Relaxed point defects in CuIn3Sb2Te2 (P-4m2)

Each is one defect in a periodic cell, named by the atoms that it adds and removes. Nearby atoms may have rearranged, and its site needn't be the most stable one. Unless it was free, the lattice is the bulk crystal's, which may come from another functional.

One Te vacancy (Cu6In18Sb12Te11, charge +2), relaxed in r2SCAN:
47
Lattice="-9.0853 4.5427 0 -9.0853 -9.0853 0 4.5427 0 12.7095" pbc="T T T"
Cu -13.608 -0.013 0.003
Cu -9.106 -0.033 0.012
Cu -4.553 -0.522 0.449
Cu -13.598 -4.034 0.453
Te -15.908 -4.557 1.307
Te -11.294 -4.54 1.298
Te -6.787 -4.535 1.291
Te -11.359 0.002 1.3
Te -6.858 0.013 1.327
Te -2.244 0.02 1.288
In -11.394 -6.807 3.014
In -6.805 -6.8 3.007
In -11.336 -2.261 3.034
In -6.844 -2.284 3.037
In -2.249 -2.269 3.012
In -6.811 2.273 3.059
Sb -9.097 -6.813 4.618
Sb -4.537 -2.266 4.632
Sb -13.629 -2.273 4.654
Sb -9.095 -2.276 4.714
Sb -9.09 2.274 4.693
Sb -4.541 2.25 4.689
In -9.094 -4.596 6.314
In -13.627 -4.545 6.305
In -4.511 -4.528 6.292
In -4.557 -0.035 6.335
In -0.007 0.042 6.296
In -9.088 0.004 6.363
Sb -11.355 -4.483 8.005
Sb -6.808 -4.464 7.963
Sb -2.283 -4.534 8.006
Sb -2.259 -0.064 7.992
Sb 2.254 -0.059 7.986
Sb -6.815 0.004 8.015
In -6.253 -6.797 9.323
In -2.812 2.263 9.357
In -2.318 -2.302 9.707
In -11.309 -2.223 9.709
In -6.773 -2.237 9.706
In -6.871 2.242 9.71
Te -4.547 -2.277 11.43
Te -0.044 -2.336 11.396
Te -9.056 -2.229 11.391
Te -4.475 -6.824 11.458
Te -4.616 2.244 11.458
Cu -4.486 -4.529 12.704
Cu -4.523 4.522 12.696

One Te vacancy (Cu6In18Sb12Te11, charge -2), relaxed in r2SCAN:
47
Lattice="-9.0853 4.5427 0 -9.0853 -9.0853 0 4.5427 0 12.7095" pbc="T T T"
Cu -13.599 -4.042 0.326
Cu -4.507 -0.536 0.337
Te -15.914 -4.54 1.247
Te -11.349 -0.013 1.218
Te -6.837 -0.002 1.244
Te -2.193 0.011 1.23
Te -11.294 -4.54 1.254
Te -6.792 -4.537 1.283
In -11.355 -6.818 3.011
In -6.853 -6.81 3.038
In -11.403 -2.252 2.993
In -6.822 -2.27 3.021
In -2.267 -2.284 2.951
In -6.773 2.272 2.999
Sb -9.127 -2.319 4.65
Sb -4.522 -2.24 4.637
Sb -9.082 2.287 4.619
Sb -9.117 -6.81 4.711
Sb -13.649 -2.311 4.68
Sb -4.526 2.28 4.677
In -4.636 -4.532 6.312
In -9.094 -0.014 6.277
In -4.414 0.012 6.371
In 0.004 -0.038 6.407
In -13.609 -4.568 6.452
In -9.168 -4.527 6.463
Sb -2.306 -4.565 7.92
Sb -6.791 0.028 7.915
Sb -6.837 -4.671 8.054
Sb -2.222 0.186 8.132
Sb 2.263 0.167 8.07
Sb -11.392 -4.769 8.196
In -6.794 -2.294 9.533
In -2.307 -2.236 9.523
In -11.433 -2.339 9.566
In -6.783 2.34 9.57
In -7.374 -6.779 10.14
In -1.623 2.22 10.432
Te -4.536 -6.788 11.318
Te -4.541 -2.275 11.306
Te -0.031 -2.344 11.259
Te -9.08 -2.218 11.261
Te -4.563 2.27 11.276
Cu -13.599 -4.536 12.525
Cu -4.486 -4.544 12.61
Cu -9.086 -0.012 12.644
Cu -4.556 0.02 12.571

One Te vacancy (Cu6In18Sb12Te11, charge -1, atomic moments summing to 0.6 μB), relaxed in r2SCAN:
47
Lattice="-9.0853 4.5427 0 -9.0853 -9.0853 0 4.5427 0 12.7095" pbc="T T T"
Cu -13.601 -4.005 0.359
Cu -4.511 -0.553 0.357
Te -11.347 -0.003 1.231
Te -2.197 0.001 1.246
Te -15.919 -4.525 1.263
Te -11.302 -4.535 1.267
Te -6.803 -4.544 1.276
Te -6.829 -0.01 1.265
In -11.353 -6.817 3.02
In -6.853 -6.802 3.044
In -6.819 -2.281 3.024
In -2.277 -2.287 2.97
In -11.383 -2.245 2.997
In -6.792 2.271 3
Sb -9.091 2.265 4.626
Sb -9.113 -6.814 4.719
Sb -13.64 -2.294 4.675
Sb -9.114 -2.291 4.655
Sb -4.532 -2.266 4.66
Sb -4.54 2.284 4.674
In -4.621 -4.551 6.339
In -9.096 -0.009 6.316
In -13.63 -4.551 6.419
In -9.147 -4.509 6.422
In 0.019 -0.057 6.381
In -4.46 0.01 6.357
Sb -2.31 -4.564 7.958
Sb -6.792 0.022 7.951
Sb -11.387 -4.688 8.13
Sb -6.856 -4.641 8.06
Sb -2.223 0.124 8.076
Sb 2.26 0.121 8.075
In -11.482 -2.318 9.619
In -6.804 -2.288 9.577
In -2.283 -2.246 9.569
In -6.698 2.317 9.615
In -7.415 -6.799 10.001
In -1.616 2.253 10.071
Te -4.664 -6.798 11.333
Te -4.538 -2.275 11.332
Te 0.021 -2.349 11.274
Te -9.115 -2.203 11.285
Te -4.41 2.257 11.301
Cu -13.593 -4.546 12.542
Cu -4.494 -4.55 12.622
Cu -4.546 0.014 12.606
Cu -9.082 -0.002 12.668

One Sb vacancy (Cu6In18Sb11Te12, charge +3), relaxed in r2SCAN:
47
Lattice="-9.0853 4.5427 0 -9.0853 -9.0853 0 4.5427 0 12.7095" pbc="T T T"
Cu -9.063 -0.003 0.021
Cu -4.537 -0.029 0.008
Te -15.909 -4.596 1.23
Te -11.333 -4.473 1.243
Te -6.845 -4.47 1.198
Te -2.229 -0.049 1.213
Te -11.346 -0.003 1.275
Te -6.803 0.007 1.285
In -11.784 -6.815 2.642
In -6.348 -6.79 2.609
In -6.782 -2.25 3.003
In -2.31 -2.29 2.987
In -11.39 -2.229 3.032
In -6.775 2.251 3.027
Sb -9.082 -2.271 4.628
Sb -9.097 2.272 4.611
Sb -4.543 -2.282 4.657
Sb -13.65 -2.246 4.724
Sb -4.52 2.217 4.726
In -13.637 -4.563 6.309
In -9.081 0.004 6.34
In -4.522 -4.491 6.37
In -4.568 -0.082 6.377
In -9.086 -4.105 6.72
In -0.028 -0.451 6.71
Sb -2.256 -4.534 8.019
Sb -6.834 0.007 8.023
Sb -11.446 -4.55 8.076
Sb -6.743 -4.549 8.09
Sb -2.362 0.002 8.108
Sb 2.329 0.016 8.056
In -6.837 -6.818 9.749
In -2.279 -2.309 9.745
In -11.37 -2.232 9.71
In -6.8 -2.234 9.724
In -6.797 2.258 9.712
In -2.247 2.279 9.76
Te -4.551 -6.828 11.408
Te -9.093 -2.275 11.4
Te -4.552 -2.257 11.437
Te 0.014 -2.283 11.412
Te -4.54 2.241 11.421
Te -9.082 -6.828 11.45
Cu -13.607 -4.562 12.623
Cu -4.561 -4.55 12.619
Cu -9.072 -4.532 12.702
Cu -9.064 -0.009 12.706

One Sb vacancy (Cu6In18Sb11Te12, charge -3), relaxed in r2SCAN:
47
Lattice="-9.0853 4.5427 0 -9.0853 -9.0853 0 4.5427 0 12.7095" pbc="T T T"
Cu -9.077 -0.04 0.002
Cu -4.565 -4.554 0.085
Cu -9.037 -4.51 0.072
Cu -4.461 0.004 0.077
Cu -9.096 4.505 0.068
Te -15.876 -4.635 1.313
Te -11.351 -4.424 1.305
Te -6.797 -0.061 1.316
Te -11.347 0.048 1.339
Te -6.828 -4.648 1.443
Te -2.205 0.125 1.459
In -6.878 -2.331 3.065
In -11.492 -2.218 3.104
In -2.19 -2.21 3.073
In -6.693 2.214 3.074
In -7.549 -7.101 3.283
In -10.598 -6.48 3.311
Sb -13.933 -2.299 4.618
Sb -4.247 2.297 4.583
Sb -9.168 -2.381 4.746
Sb -4.542 -2.274 4.699
Sb -8.989 2.39 4.748
In -9.444 -5.132 5.966
In 0.305 0.626 5.953
In -9.102 0.003 6.335
In -4.431 0.064 6.334
In -13.644 -4.562 6.354
In -4.676 -4.604 6.358
Sb -2.033 0.066 7.842
Sb -7.087 -4.622 7.855
Sb -11.361 -4.485 8.028
Sb -2.332 -4.506 8.002
Sb 2.236 -0.069 8.009
Sb -6.779 -0.028 7.982
In -6.78 -6.835 9.617
In -6.845 -2.365 9.595
In -2.235 -2.153 9.607
In -2.287 2.264 9.616
In -11.381 -2.229 9.713
In -6.812 2.229 9.7
Te -4.538 -2.291 11.333
Te -9.074 -6.846 11.376
Te -9.081 -2.262 11.412
Te -0.007 -2.284 11.435
Te -4.534 2.24 11.41
Te -4.563 -6.806 11.457
Cu -9.071 -4.567 12.698

One Sb vacancy (Cu6In18Sb11Te12, charge -1), relaxed in r2SCAN:
47
Lattice="-9.0853 4.5427 0 -9.0853 -9.0853 0 4.5427 0 12.7095" pbc="T T T"
Cu -9.057 -4.501 0.005
Cu -4.548 -0.012 0.023
Cu -9.06 4.484 0.008
Cu -13.573 0.002 0.073
Cu -9.078 -0.027 0.055
Te -15.876 -4.562 1.297
Te -11.331 -4.524 1.312
Te -6.805 -4.51 1.316
Te -2.238 0.005 1.307
Te -11.326 -0.005 1.395
Te -6.812 0.009 1.362
In -10.608 -6.796 3.002
In -7.529 -6.812 2.969
In -11.567 -2.309 3.103
In -6.92 -2.289 3.083
In -2.175 -2.231 3.078
In -6.619 2.309 3.077
Sb -14.059 -2.287 4.578
Sb -4.122 2.301 4.552
Sb -4.55 -2.269 4.669
Sb -9.226 -2.524 4.775
Sb -8.96 2.523 4.761
In -9.151 -5.169 6.326
In -13.646 -4.552 6.278
In -4.649 -4.593 6.309
In -9.106 -0.002 6.328
In -4.461 0.065 6.284
In 0.013 0.612 6.316
Sb -6.788 0.019 7.943
Sb -6.902 -4.564 8.016
Sb -2.329 -4.555 7.977
Sb -11.386 -4.54 8.003
Sb -2.226 0.006 8.002
Sb 2.263 0.008 7.988
In -6.817 -2.247 9.644
In -6.741 -6.829 9.703
In -11.313 -2.266 9.692
In -2.264 -2.276 9.665
In -6.846 2.266 9.66
In -2.338 2.268 9.68
Te -9.091 -6.837 11.382
Te -4.492 -6.828 11.449
Te -9.047 -2.26 11.433
Te -4.551 -2.254 11.372
Te -0.006 -2.296 11.418
Te -4.592 2.218 11.408
Cu -9.054 -4.567 12.697

One Sb vacancy (Cu6In18Sb11Te12, charge -2, atomic moments summing to 0.5 μB), relaxed in r2SCAN:
47
Lattice="-9.0853 4.5427 0 -9.0853 -9.0853 0 4.5427 0 12.7095" pbc="T T T"
Cu -9.049 -4.507 0.039
Cu -9.076 -0.032 0.015
Cu -9.073 4.495 0.043
Cu -4.528 -4.551 0.077
Cu -4.493 0.005 0.055
Te -15.87 -4.599 1.312
Te -11.335 -4.479 1.321
Te -6.8 -0.026 1.33
Te -6.817 -4.576 1.378
Te -11.337 0.023 1.358
Te -2.214 0.066 1.393
In -7.531 -6.928 3.103
In -11.547 -2.257 3.1
In -6.902 -2.302 3.075
In -2.181 -2.231 3.079
In -6.64 2.254 3.072
In -10.591 -6.665 3.159
Sb -14.01 -2.295 4.614
Sb -4.17 2.305 4.577
Sb -9.211 -2.418 4.745
Sb -4.547 -2.271 4.689
Sb -8.963 2.425 4.74
In -9.285 -5.148 6.109
In 0.124 0.607 6.115
In -13.648 -4.558 6.332
In -4.671 -4.592 6.348
In -9.106 0.002 6.335
In -4.445 0.065 6.317
Sb -7.012 -4.59 7.936
Sb -2.127 0.031 7.932
Sb -11.364 -4.506 8.009
Sb -2.333 -4.532 7.996
Sb -6.784 -0.008 7.966
Sb 2.237 -0.032 7.993
In -6.83 -2.313 9.623
In -2.249 -2.214 9.642
In -2.309 2.274 9.642
In -6.764 -6.836 9.653
In -11.353 -2.254 9.707
In -6.828 2.252 9.678
Te -9.08 -6.838 11.378
Te -9.065 -2.266 11.427
Te -4.545 -2.279 11.359
Te -0.001 -2.287 11.436
Te -4.558 2.235 11.407
Te -4.536 -6.817 11.457
Cu -9.056 -4.569 12.701

One Sb vacancy (Cu6In18Sb11Te12, charge -4, atomic moments summing to 0.6 μB), relaxed in r2SCAN:
47
Lattice="-9.0853 4.5427 0 -9.0853 -9.0853 0 4.5427 0 12.7095" pbc="T T T"
Cu -13.616 -4.576 0.005
Cu -9.069 -0.04 0
Cu -4.563 -4.556 0.081
Cu -9.051 -4.51 0.078
Cu -4.454 -0.012 0.051
Cu -9.086 4.496 0.069
Te -15.88 -4.603 1.339
Te -11.358 -4.467 1.331
Te -11.346 0.018 1.328
Te -6.783 -0.026 1.311
Te -6.823 -4.596 1.418
Te -2.22 0.065 1.432
In -6.872 -2.296 3.063
In -11.46 -2.243 3.106
In -2.209 -2.245 3.061
In -6.714 2.239 3.087
In -7.522 -6.997 3.328
In -10.62 -6.588 3.374
Sb -13.872 -2.29 4.629
Sb -4.306 2.3 4.613
Sb -9.143 -2.359 4.742
Sb -4.544 -2.27 4.705
Sb -9.019 2.363 4.728
In -9.345 -5.146 5.919
In 0.22 0.646 5.857
In -9.09 0.005 6.327
In -4.655 -4.601 6.37
In -13.646 -4.549 6.38
In -4.448 0.067 6.356
Sb -2.039 0.061 7.847
Sb -7.052 -4.6 7.887
Sb -11.317 -4.484 7.995
Sb -2.316 -4.501 8.008
Sb 2.179 -0.053 7.964
Sb -6.788 -0.034 8.006
In -6.788 -6.845 9.61
In -6.847 -2.369 9.632
In -2.247 -2.144 9.61
In -2.279 2.276 9.602
In -11.402 -2.244 9.7
In -6.806 2.259 9.682
Te -9.076 -6.848 11.372
Te -9.111 -2.273 11.42
Te -4.532 -2.296 11.355
Te -0.007 -2.3 11.418
Te -4.523 2.239 11.402
Te -4.577 -6.813 11.463

One In vacancy (Cu6In17Sb12Te12, charge -3), loosely relaxed in r2SCAN:
47
Lattice="-9.0853 4.5427 0 -9.0853 -9.0853 0 4.5427 0 12.7095" pbc="T T T"
Cu -13.637 -4.566 0.019
Cu -9.079 -4.552 0.004
Cu -13.621 -0.01 0.002
Cu -9.078 4.524 0.018
Te -11.35 -4.548 1.317
Te -6.811 -4.543 1.312
Te -11.352 0.002 1.313
Te -6.805 0.004 1.307
Te -15.903 -4.541 1.355
Te -2.255 0.005 1.353
In -6.788 -2.264 3.043
In -11.254 -6.795 3.15
In -6.971 -6.791 3.125
In -11.378 -2.273 3.055
In -2.124 -2.296 3.115
In -6.921 2.24 3.125
Sb -13.677 -2.296 4.69
Sb -9.08 -2.278 4.684
Sb -4.501 -2.248 4.687
Sb -4.556 2.273 4.687
Sb -9.104 -7.078 4.929
Sb -9.068 2.516 4.897
In -9.121 -4.631 6.295
In -9.037 0.079 6.281
In -4.537 -4.546 6.354
In -4.374 0.024 6.441
In -13.785 -4.568 6.452
Sb -1.89 0.025 7.781
Sb 1.893 0 7.785
Sb -11.403 -4.554 8.01
Sb -6.84 -4.556 8.017
Sb -2.235 -4.519 8.009
Sb -6.757 0.032 7.999
In -6.823 -6.95 9.586
In -6.801 -2.25 9.648
In -2.254 -2.119 9.576
In -2.28 2.153 9.588
In -6.802 2.409 9.59
In -11.369 -2.272 9.657
Te -9.091 -6.822 11.374
Te -4.56 -6.832 11.379
Te -9.085 -2.29 11.393
Te -4.523 -2.278 11.364
Te 0.003 -2.286 11.375
Te -4.54 2.259 11.364
Cu -4.532 -0.006 12.708
Cu 0.032 -0.008 12.707

One interstitial Te atom (Cu6In18Sb12Te13, charge -2), loosely relaxed in r2SCAN:
49
Lattice="-9.0853 4.5427 0 -9.0853 -9.0853 0 4.5427 0 12.7095" pbc="T T T"
Cu -13.661 -4.321 0.032
Cu -4.609 0.157 0.064
Te -11.285 0.186 1.104
Te -6.797 -4.486 1.241
Te -11.33 -4.341 1.194
Te -2.252 0.075 1.194
Te -15.908 -4.415 1.341
Te -6.843 0.068 1.36
In -11.348 -6.647 2.836
In -2.235 -2.187 2.927
In -11.342 -2.014 2.91
In -6.785 -2.236 3.013
In -6.829 2.386 3.034
In -6.668 -6.686 3.11
Sb -9.146 -6.709 4.509
Sb -4.489 2.083 4.515
Sb -4.484 -2.499 4.581
Sb -9.068 -2.168 4.632
Sb -13.43 -2.535 4.653
Sb -9.106 2.322 4.671
In -4.591 -0.218 6.174
In -4.554 -4.788 6.267
In -9.042 -4.494 6.26
In -0.179 0.086 6.26
In -9.071 0.063 6.385
Te -6.581 -8.166 6.773
In -4.592 3.457 6.955
Sb -11.322 -4.385 7.905
Sb -6.834 -4.781 8.022
Sb -2.322 -4.364 7.97
Sb -6.76 -0.147 7.963
Sb -2.415 0.228 7.967
In -5.82 2.239 9.111
Sb 1.043 -0.693 9.267
In -6.883 -2.438 9.557
In -11.382 -2.122 9.584
In -2.411 -2.065 9.646
In -6.907 -7.18 9.746
In -2.038 2.527 9.7
Te -4.54 -6.805 11.32
Te -4.659 -2.262 11.334
Te -9.128 -2.167 11.307
Te -4.261 2.284 11.43
Te -0.267 -2.124 11.474
Te -9.048 -6.62 11.574
Cu -4.511 -4.523 12.634
Cu 0.011 -4.478 12.637
Cu -4.456 -0.016 12.635
Cu -13.569 -4.498 12.654

One interstitial Sb atom (Cu6In18Sb13Te12, charge +1), loosely relaxed in r2SCAN:
49
Lattice="-9.0853 4.5427 0 -9.0853 -9.0853 0 4.5427 0 12.7095" pbc="T T T"
Cu -13.606 -4.374 0.02
Cu -13.589 0.023 -0.001
Cu -4.533 -0.365 0.324
Sb -4.632 2.197 0.925
Te -6.803 -4.544 1.226
Te -11.31 -0.008 1.244
Te -15.931 -4.427 1.326
Te -11.26 -4.364 1.272
Te -2.125 -0.116 1.273
Te -6.92 -0.221 1.361
In -11.376 -6.765 2.9
In -6.836 -6.698 3.007
In -2.272 -2.364 2.998
In -11.319 -2.174 3.036
In -6.881 2.228 2.99
In -6.892 -2.454 3.076
Sb -9.129 -6.796 4.609
Sb -4.553 -2.272 4.61
Sb -13.631 -2.23 4.61
Sb -4.549 2.246 4.632
Sb -9.108 2.241 4.672
Sb -9.112 -2.287 4.752
In -13.651 -4.523 6.232
In -4.491 -4.515 6.278
In -4.561 -0.026 6.309
In 0.009 0.019 6.274
In -9.131 -4.589 6.356
In -9.06 -0.005 6.385
Sb -6.779 -4.52 7.908
Sb -2.261 -0.043 7.93
Sb 2.279 -0.042 7.942
Sb -11.436 -4.516 7.957
Sb -2.272 -4.544 8.001
Sb -6.795 0.007 8.026
In -6.579 -6.814 9.488
In -2.477 2.25 9.502
In -6.814 -2.297 9.633
In -2.294 -2.27 9.642
In -11.367 -2.27 9.66
In -6.794 2.278 9.678
Te -9.068 -6.385 10.903
Te -4.553 -2.296 11.331
Te -4.529 -6.814 11.4
Te -0.007 -2.317 11.364
Te -9.084 -2.179 11.361
Te -4.536 2.226 11.404
Cu -13.546 -4.572 12.613
Cu -4.5 -4.524 12.649
Cu -4.532 -0.064 12.638

One interstitial Sb atom (Cu6In18Sb13Te12, charge +3), relaxed in r2SCAN:
49
Lattice="-9.0853 4.5427 0 -9.0853 -9.0853 0 4.5427 0 12.7095" pbc="T T T"
Cu -9.065 0 0.032
Sb -9.094 -6.821 1.243
Te -11.45 -4.555 1.334
Te -15.81 -4.516 1.336
Te -6.757 -4.546 1.327
Te -11.354 0.014 1.263
Te -6.792 0.014 1.28
Te -2.33 0.005 1.332
In -11.256 -2.202 3.002
In -6.828 -2.209 3.029
In -6.921 2.232 3.021
In -2.265 -2.333 3.052
In -11.543 -6.828 3.24
In -6.634 -6.796 3.231
Sb -9.08 -6.865 4.715
Sb -9.054 -2.255 4.692
Sb -4.557 -2.273 4.655
Sb -9.125 2.255 4.716
Sb -13.446 -2.276 4.766
Sb -4.733 2.278 4.79
In -9.077 -4.544 6.306
In -13.622 -4.529 6.438
In -4.5 -4.513 6.371
In -4.582 -0.051 6.389
In -9.044 -0.005 6.381
In -0.047 -0.049 6.408
Sb -11.313 -4.581 8.005
Sb -6.817 -4.502 7.963
Sb -2.235 -4.48 8.021
Sb 2.242 -0.032 8.022
Sb -6.816 -0.003 8.079
Sb -2.319 0.009 8.055
In -7.055 -6.79 9.53
In -11.138 -2.261 9.542
In -6.778 -2.286 9.692
In -2.257 -2.251 9.726
In -6.818 2.273 9.723
In -2.303 2.277 9.699
Te -4.563 -6.802 11.036
Te -9.129 -6.837 11.423
Te -9.039 -2.271 11.418
Te -4.534 -2.276 11.438
Te 0.004 -2.273 11.442
Te -4.546 2.271 11.435
Cu -9.091 -4.55 12.596
Cu -4.57 -4.568 12.662
Cu -13.613 -4.534 12.669
Cu -9.058 -0.002 12.668
Cu -0.016 -0.013 12.669

One interstitial Sb atom (Cu6In18Sb13Te12, charge -1), loosely relaxed in r2SCAN:
49
Lattice="-9.0853 4.5427 0 -9.0853 -9.0853 0 4.5427 0 12.7095" pbc="T T T"
Cu -4.491 -4.117 0.322
Cu -4.499 -0.251 0.303
Cu -13.53 -3.705 0.451
Te -6.842 -4.504 1.343
Te -6.843 -0.061 1.339
Te -2.16 -0.082 1.34
Te -15.861 -4.464 1.385
Te -11.278 -4.474 1.357
Te -11.265 0.045 1.386
In -11.341 -6.833 2.967
In -6.859 2.267 2.994
In -6.884 -6.766 3.097
In -6.912 -2.291 3.103
In -2.229 -2.278 3.136
In -11.348 -2.239 3.099
Sb -4.554 2.102 4.526
Sb -4.583 -2.437 4.646
Sb -9.151 -6.803 4.729
Sb -13.661 -2.294 4.66
Sb -9.049 2.231 4.749
Sb -9.125 -2.28 4.806
In -13.604 -4.695 6.105
In -4.623 -0.149 6.225
In -4.543 -4.639 6.444
In -0.001 -0.024 6.378
In -9.124 -4.572 6.46
In -9.113 -0.01 6.478
Sb 2.382 -0.113 7.845
Sb -11.503 -4.705 7.926
Sb -2.377 -0.202 7.86
Sb -6.78 -0.086 8.032
Sb -2.285 -4.781 8.134
Sb -6.82 -4.645 8.096
In -2.303 2.036 9.549
In -2.298 -2.404 9.63
In -6.743 2.236 9.62
In -6.791 -7.038 9.653
In -6.85 -2.349 9.763
In -11.241 -2.623 9.859
Te -9.305 -4.864 10.964
Sb -0.036 1.411 11.099
Te 0.026 -2.212 11.329
Te -4.531 -6.862 11.421
Te -4.53 -2.29 11.41
Te -4.505 2.238 11.375
Te -9.019 -1.639 11.501
Cu -13.535 -4.579 12.704
Cu -4.517 -4.558 12.679
Cu -4.525 -0.013 12.686

One interstitial Sb atom (Cu6In18Sb13Te12, charge -3), loosely relaxed in r2SCAN:
49
Lattice="-9.0853 4.5427 0 -9.0853 -9.0853 0 4.5427 0 12.7095" pbc="T T T"
Cu -4.553 -4.545 0.001
Cu -13.681 -4.38 0.001
Cu -4.596 0.098 0.018
Te -11.279 0.221 1.113
Te -11.356 -4.348 1.179
Te -2.258 0.081 1.181
Te -6.838 -4.496 1.26
Te -15.916 -4.427 1.339
Te -6.83 0.085 1.338
In -11.292 -6.638 2.875
In -2.241 -2.147 2.946
In -11.398 -2.015 2.867
In -6.806 -2.22 2.997
In -6.836 2.378 3.05
In -6.775 -6.689 3.135
Sb -4.486 2.147 4.524
Sb -9.164 -6.9 4.639
Sb -13.493 -2.461 4.638
Sb -4.505 -2.428 4.575
Sb -9.117 -2.243 4.578
Sb -9.109 2.289 4.691
In -9.021 -4.565 6.218
In -4.613 -0.145 6.18
In -4.58 -4.712 6.258
In -9.099 -0.016 6.318
In 0.092 -0.156 6.589
Sb -6.493 -7.946 6.845
In -13.7 -5.457 6.911
Sb -11.27 -4.427 7.905
Sb -2.32 -4.394 7.949
Sb -6.808 -0.046 7.94
Sb -2.392 0.178 7.927
Sb -6.837 -4.646 8.019
In -5.774 2.319 9.035
Sb 1.054 -0.713 9.409
In -6.914 -2.31 9.534
In -6.81 -7.14 9.624
In -11.377 -2.155 9.562
In -2.428 -2.086 9.625
In -2.022 2.453 9.665
Te -4.528 -6.804 11.317
Te -4.681 -2.25 11.319
Te -9.146 -2.186 11.326
Te -4.249 2.274 11.4
Te -8.991 -6.656 11.507
Te -0.33 -2.234 11.508
Cu -13.574 -4.516 12.641
Cu -4.539 -4.515 12.622
Cu -4.452 -0.014 12.624

One interstitial Sb atom (Cu6In18Sb13Te12, charge +2, atomic moments summing to 0.5 μB), loosely relaxed in r2SCAN:
49
Lattice="-9.0853 4.5427 0 -9.0853 -9.0853 0 4.5427 0 12.7095" pbc="T T T"
Cu -13.61 -4.37 0.003
Cu -4.53 -0.396 0.337
Sb -4.585 2.189 0.868
Te -6.81 -4.542 1.227
Te -11.328 -0.005 1.241
Te -15.939 -4.49 1.3
Te -11.278 -4.448 1.272
Te -6.921 -0.125 1.329
Te -2.135 -0.056 1.282
In -11.3 -6.769 3.019
In -6.795 -6.73 2.992
In -2.302 -2.351 2.995
In -11.344 -2.199 3.018
In -6.861 -2.41 3.061
In -6.91 2.248 3.064
Sb -4.558 -2.264 4.629
Sb -13.625 -2.236 4.624
Sb -4.546 2.246 4.628
Sb -9.05 -6.815 4.653
Sb -9.115 -2.287 4.7
Sb -9.159 2.252 4.693
In -13.648 -4.529 6.238
In -9.1 -4.567 6.347
In -4.495 -4.516 6.291
In -4.564 -0.018 6.322
In 0.001 0.007 6.32
In -9.081 -0.023 6.366
Sb -11.42 -4.511 7.933
Sb -6.774 -4.511 7.926
Sb 2.286 -0.06 7.949
Sb -2.273 -4.546 8.004
Sb -6.814 0 8.009
Sb -2.277 -0.049 7.955
In -6.564 -6.825 9.474
In -2.497 2.262 9.485
In -11.345 -2.276 9.648
In -6.81 -2.285 9.643
In -2.297 -2.282 9.659
In -6.81 2.26 9.67
Te -9.072 -6.347 10.857
Te -4.511 -6.817 11.381
Te -4.556 -2.294 11.352
Te -0.008 -2.321 11.367
Te -9.08 -2.174 11.365
Te -4.553 2.236 11.393
Cu -13.564 -4.562 12.585
Cu -4.506 -4.536 12.634
Cu -4.559 -0.051 12.619
Cu -9.06 0.023 12.707

One interstitial Sb atom (Cu6In18Sb13Te12, charge -2, atomic moments summing to 0.5 μB), relaxed in r2SCAN:
49
Lattice="-9.0853 4.5427 0 -9.0853 -9.0853 0 4.5427 0 12.7095" pbc="T T T"
Cu -13.637 -4.4 0.015
Cu -4.57 0.083 0.005
Te -11.274 0.18 1.123
Te -6.814 -4.499 1.25
Te -11.327 -4.401 1.218
Te -2.245 0.062 1.196
Te -15.899 -4.44 1.311
Te -6.816 0.08 1.323
In -11.299 -6.699 2.907
In -2.226 -2.185 2.943
In -11.385 -2.048 2.885
In -6.797 -2.224 2.985
In -6.819 2.374 3.032
In -6.685 -6.703 3.085
Sb -9.083 -6.842 4.6
Sb -4.496 -2.452 4.563
Sb -9.099 -2.224 4.581
Sb -4.49 2.128 4.552
Sb -13.467 -2.515 4.667
Sb -9.097 2.284 4.681
In -4.537 -4.735 6.241
In -9.03 -4.537 6.227
In -4.63 -0.184 6.18
In -9.09 -0.009 6.332
In -0.054 -0.071 6.468
Sb -6.6 -7.95 6.882
In -13.734 -5.433 6.911
Sb -11.29 -4.416 7.902
Sb -6.807 -4.596 7.983
Sb -2.31 -4.391 7.961
Sb -6.805 -0.066 7.959
Sb -2.435 0.177 7.956
In -5.832 2.336 9.032
Sb 0.999 -0.633 9.375
In -6.848 -6.979 9.639
In -6.891 -2.309 9.581
In -11.366 -2.147 9.579
In -2.437 -2.097 9.645
In -2.07 2.472 9.668
Te -4.534 -6.809 11.314
Te -9.132 -2.194 11.341
Te -4.669 -2.268 11.355
Te -4.303 2.283 11.394
Te -9.018 -6.676 11.5
Te -0.299 -2.231 11.484
Cu -13.573 -4.511 12.635
Cu -4.527 -4.539 12.637
Cu -4.452 -0.01 12.626
Cu -9.075 0.006 12.707

One interstitial In atom (Cu6In19Sb12Te12, charge +3), relaxed in r2SCAN:
49
Lattice="-9.0853 4.5427 0 -9.0853 -9.0853 0 4.5427 0 12.7095" pbc="T T T"
Cu -9.082 -9.043 0.001
Cu -9.067 -0.004 0.053
Te -11.415 -4.575 1.314
Te -6.74 -4.578 1.283
Te -15.823 -4.493 1.308
Te -11.354 0.01 1.254
Te -6.79 0.01 1.262
Te -2.318 0.044 1.334
In -9.071 -6.814 1.423
In -2.275 -2.306 3.036
In -11.27 -2.233 2.984
In -6.812 -2.24 3.009
In -6.9 2.255 2.983
In -11.617 -6.803 3.211
In -6.541 -6.803 3.192
Sb -9.069 -6.838 4.615
Sb -4.553 -2.269 4.657
Sb -9.054 -2.241 4.666
Sb -9.113 2.25 4.676
Sb -13.418 -2.285 4.809
Sb -4.756 2.268 4.814
In -9.087 -4.523 6.283
In -0.061 -0.047 6.346
In -4.519 -4.5 6.382
In -4.562 -0.062 6.408
In -9.049 0.003 6.378
In -13.657 -4.545 6.47
Sb -11.321 -4.6 7.998
Sb -6.839 -4.503 7.966
Sb -2.244 -4.496 8.017
Sb 2.189 -0.003 8.03
Sb -6.814 0.007 8.076
Sb -2.298 -0.001 8.056
In -6.988 -6.776 9.569
In -11.213 -2.275 9.557
In -6.779 -2.275 9.699
In -2.266 -2.27 9.725
In -6.82 2.284 9.726
In -2.309 2.266 9.712
Te -4.559 -6.836 11.123
Te -9.118 -6.819 11.413
Te -9.069 -2.285 11.393
Te -0.006 -2.263 11.446
Te -4.543 -2.31 11.461
Te -4.556 2.294 11.461
Cu -9.075 -4.546 12.6
Cu -9.034 -0.011 12.634
Cu -4.553 -4.62 12.674
Cu 0.002 0.012 12.667
